Relaxed structures: P63/mmc CuScO2(10-10) on P63/mmc ScAl3C3(0001)

1 cell of CuScO2(10-10) on 4 of ScAl3C3(0001), with [1-210] along [2-1-10]; the film is strained by +4.1% and +1.8% in the plane and −1.9% along its normal. The learned potential PET-MAD placed the film on the substrate, for up to three pairs of terminations. DFT then relaxed up to 6 Å on each side of the interface, with the rest of the substrate held and the rest of the film rigid, and the same atoms of each slab alone.

The interface (36 Al, 36 C, 14 Cu, 28 O and 26 Sc atoms), relaxed in r2SCAN+rVV10:
140
Lattice="-1.6712 2.8947 0 -10.0274 -5.7893 0 0 0 57.6" pbc="T T F"
Sc -9.906 -5.717 6.604
Sc -4.892 -2.822 6.604
C -6.592 -1.877 7.649
C -1.578 1.018 7.649
C -8.447 -4.874 7.854
C -3.434 -1.98 7.854
Al -8.453 -1.022 8.253
Al -3.439 1.872 8.253
Al -9.934 -3.804 8.499
Al -4.92 -0.909 8.499
Al -10.026 -1.93 10.414
Al -6.694 -1.937 10.367
C -8.356 -0.967 10.367
Al -5.012 0.965 10.414
Al -1.68 0.958 10.367
C -3.342 1.928 10.367
C -10.036 -3.866 10.462
C -5.022 -0.971 10.462
Al -10.027 -3.86 12.43
Al -6.685 -3.86 12.43
Al -5.014 -0.965 12.43
Al -1.671 -0.965 12.43
C -8.356 -4.824 13.139
C -6.685 -1.93 13.139
C -3.342 -1.93 13.139
C -1.671 0.965 13.139
Sc -8.356 -2.895 14.595
Sc -5.014 -2.895 14.595
Sc -3.342 0 14.595
Sc 0 0 14.595
C -10.027 -3.86 16.051
C -6.685 -3.86 16.051
C -5.014 -0.965 16.051
C -1.671 -0.965 16.051
Al -8.356 -4.824 16.76
Al -6.685 -1.93 16.76
Al -3.342 -1.93 16.76
Al -1.671 0.965 16.76
C -8.356 -4.824 18.768
Al -10.027 -3.86 18.768
Al -6.685 -3.86 18.768
C -6.685 -1.93 18.768
C -3.342 -1.93 18.768
Al -5.014 -0.965 18.768
Al -1.671 -0.965 18.768
C -1.671 0.965 18.768
Al -8.356 -4.824 20.776
Al -6.685 -1.93 20.776
Al -3.342 -1.93 20.776
Al -1.671 0.965 20.776
C -10.027 -3.86 21.485
C -6.685 -3.86 21.485
C -5.014 -0.965 21.485
C -1.671 -0.965 21.485
Sc -8.356 -2.895 22.941
Sc -5.014 -2.895 22.941
Sc -3.342 0 22.941
Sc 0 0 22.941
C -8.356 -4.824 24.396
C -6.685 -1.93 24.396
C -3.342 -1.93 24.396
C -1.671 0.965 24.396
Al -10.027 -3.86 25.105
Al -6.685 -3.86 25.105
Al -5.014 -0.965 25.105
Al -1.671 -0.965 25.105
C -10.023 -3.857 27.121
C -6.669 -3.85 27.099
Al -3.354 -1.936 27.105
C -1.688 -0.974 27.067
Al -1.674 0.963 27.148
Al -8.34 -4.815 27.224
Al -6.67 -1.921 27.159
C -5.003 -0.958 27.206
Al -1.603 -0.925 29.037
Al -6.559 -3.786 29.115
Al -10.138 -3.923 29.161
Al -5.088 -1.008 29.409
C -1.735 0.929 29.605
C -8.315 -4.8 29.768
C -6.763 -1.975 29.811
C -3.235 -1.867 30.063
Sc -8.415 -2.928 30.91
Sc -3.101 0.14 30.993
Cu -10.756 -4.278 32.833
O -9.098 -3.321 32.959
O -2.378 0.559 32.996
Sc -7.555 -4.36 33.943
Sc -2.319 -1.337 33.924
O -4.156 -0.467 34.74
O -7.378 -2.328 34.758
Cu -5.767 -1.397 34.872
Cu -9.947 -5.741 35.743
O -8.344 -4.815 35.727
O -1.523 -0.877 35.719
Sc -8.22 -2.813 36.621
Sc -3.307 0.023 36.61
O -6.529 -3.767 37.486
Cu -4.929 -2.843 37.451
O -3.33 -1.92 37.48
Cu -10.785 -4.288 38.408
O -9.176 -3.368 38.412
O -2.362 0.57 38.412
Sc -7.44 -4.291 39.307
Sc -2.425 -1.399 39.307
O -7.377 -2.323 40.203
Cu -5.772 -1.393 40.208
O -4.16 -0.474 40.203
Cu -9.95 -5.736 41.136
O -8.34 -4.815 41.14
O -1.526 -0.877 41.139
Sc -8.275 -2.843 42.035
Sc -3.26 0.049 42.035
O -6.541 -3.77 42.931
Cu -4.936 -2.84 42.935
O -4.996 0.973 42.931
Cu -10.785 -4.288 43.864
O -9.176 -3.368 43.867
O -2.362 0.57 43.867
Sc -7.44 -4.291 44.763
Sc -2.425 -1.399 44.763
O -7.377 -2.323 45.659
Cu -5.772 -1.393 45.663
O -4.16 -0.474 45.659
Cu -9.946 -5.741 46.594
O -8.351 -4.818 46.571
O -3.184 2.021 46.571
Sc -8.333 -2.876 47.469
Sc -3.202 0.082 47.469
O -6.545 -3.776 48.304
Cu -4.933 -2.847 48.312
O -3.32 -1.916 48.304
Cu -10.781 -4.295 49.173
O -9.18 -3.369 49.322
O -2.354 0.566 49.322
Sc -7.24 -4.175 50.149
Sc -2.626 -1.512 50.148
O -7.347 -2.307 50.928
Cu -5.771 -1.395 50.864
O -4.191 -0.487 50.927

The strained slab of P63/mmc CuScO2(10-10) alone (14 Cu, 28 O and 14 Sc atoms), relaxed in r2SCAN+rVV10:
56
Lattice="-1.6712 2.8947 0 -10.0274 -5.7893 0 0 0 32" pbc="T T F"
O -9.201 -3.379 7.108
O -2.326 0.591 7.108
Cu -10.778 -4.289 7.18
Sc -7.642 -4.408 7.888
Sc -2.215 -1.275 7.888
O -7.365 -2.319 8.709
O -4.163 -0.47 8.709
Cu -5.764 -1.394 8.856
Cu -9.942 -5.737 9.715
O -8.335 -4.808 9.733
O -1.522 -0.875 9.734
Sc -8.21 -2.805 10.564
Sc -3.32 0.017 10.564
Cu -4.928 -2.841 11.44
O -6.522 -3.761 11.46
O -3.335 -1.921 11.46
Cu -10.781 -4.284 12.374
O -9.171 -3.363 12.377
O -2.357 0.575 12.377
Sc -7.435 -4.286 13.273
Sc -2.42 -1.394 13.273
O -7.372 -2.318 14.169
Cu -5.767 -1.388 14.173
O -4.156 -0.469 14.168
Cu -9.945 -5.731 15.101
O -8.336 -4.81 15.105
O -1.522 -0.872 15.105
Sc -8.271 -2.839 16
Sc -3.256 0.053 16
O -6.536 -3.765 16.896
Cu -4.932 -2.835 16.901
O -3.32 -1.917 16.896
Cu -10.781 -4.284 17.829
O -9.171 -3.363 17.833
O -2.357 0.575 17.832
Sc -7.435 -4.286 18.728
Sc -2.42 -1.394 18.728
O -7.372 -2.318 19.624
Cu -5.767 -1.388 19.628
O -4.156 -0.469 19.624
O -8.347 -4.813 20.536
O -1.508 -0.869 20.537
Cu -9.941 -5.737 20.56
Sc -8.328 -2.871 21.434
Sc -3.197 0.086 21.434
O -6.541 -3.772 22.269
Cu -4.929 -2.842 22.277
O -3.315 -1.912 22.27
Cu -10.777 -4.29 23.138
O -9.175 -3.364 23.287
O -2.349 0.571 23.288
Sc -7.235 -4.17 24.114
Sc -2.621 -1.507 24.113
Cu -5.767 -1.39 24.83
O -7.343 -2.303 24.893
O -4.187 -0.482 24.892
